Crystal record: BaRuPb2O6 (R-3)

BaRuPb2O6 was modelled from CaRuPb2O6 (R-3; itself a constructed crystal) by replacing Ca by Ba.

Structure relaxed by r2SCAN in our DFT code. Relaxed separately: the hybrid HSE06 (our DFT code).

Computing times, on virtual CPUs of a shared AMD EPYC server
Method | k-points | One run
r2SCAN (our DFT code) | 6×6×6 | 79 s on 1 CPU
revTPSS (VASP) | 6×6×6 | not given
OFR2 (VASP) | 6×6×6 | not given
HISS (our DFT code) | 6×6×6 | 79 s on 8 CPUs
HSE06 (our DFT code) | 6×6×6 | 99 s on 8 CPUs
PBEsol+DMFT (w2dynamics) | 6×6×6 | not given
One run is the wall time to compute the 10-atom cell from scratch, at fixed geometry with those k-points, plus any analysis of its bands, orbitals and charges, which differs between methods. DMFT's k-points and times are for primitive cells, which can have fewer atoms, and one run covers its bands and all the iterations of its loop.

r2SCAN tends to overstate a metal's moments. HSE06 tends to make a metal's bands too wide and its moments too large, so a GGA is often nearer to measurement. Bulk BaRuPb2O6 was computed with parallel spins. At its relaxed geometry under PBEsol, the lower of two antiparallel starts ends within 15 meV per magnetic atom, so the true order is left open. That test may not hold for r2SCAN, which finds much larger moments.

The crystal is trigonal (R-3). Its primitive cell in JSON:
{"lattice_angstrom": [[3.169, 1.8296, 4.5788], [-3.169, 1.8296, 4.5788], [0.0, -3.6593, 4.5788]], "species": ["O", "O", "O", "O", "O", "O", "Ba", "Ru", "Pb", "Pb"], "fractional": [[0.335, 0.6018, 0.8193], [0.665, 0.3982, 0.1807], [0.8193, 0.335, 0.6018], [0.1807, 0.665, 0.3982], [0.6018, 0.8193, 0.335], [0.3982, 0.1807, 0.665], [0.0, 0.0, 0.0], [0.5, 0.5, 0.5], [0.2763, 0.2763, 0.2763], [0.7237, 0.7237, 0.7237]]}

Method | Formation energy (eV/atom) | Spin moment per atom (μB) | Volume per atom (Å³)
r2SCAN | −1.504 | 0.20 | 15.93
HSE06 | −1.261 | 0.20 | 15.91

It has no band gap in r2SCAN, and the states at the Fermi level are mainly O p and Ru d. It has none in HISS or HSE06 either. BLYP in the program VASP disagrees on the volume per atom, giving 17.12 Å³. Dynamical mean-field theory (PBEsol+DMFT in w2dynamics; U = 4.8 eV and J = 0.62 eV on Ru d; a static U of 8 eV on O p) describes the paramagnet at 600 K. Such results depend on U and J, and some true Mott insulators stay metals. The paramagnet is a bad metal, in which d electrons of Ru scatter too strongly to form quasiparticles, so it has no mass enhancement. It has unscreened d moments of up to 1.4 μB.

At 0 K, r2SCAN finds no imaginary vibration at the zone centre, though HSE06 finds it unstable, with imaginary vibration at the zone centre (down to 518i cm⁻¹).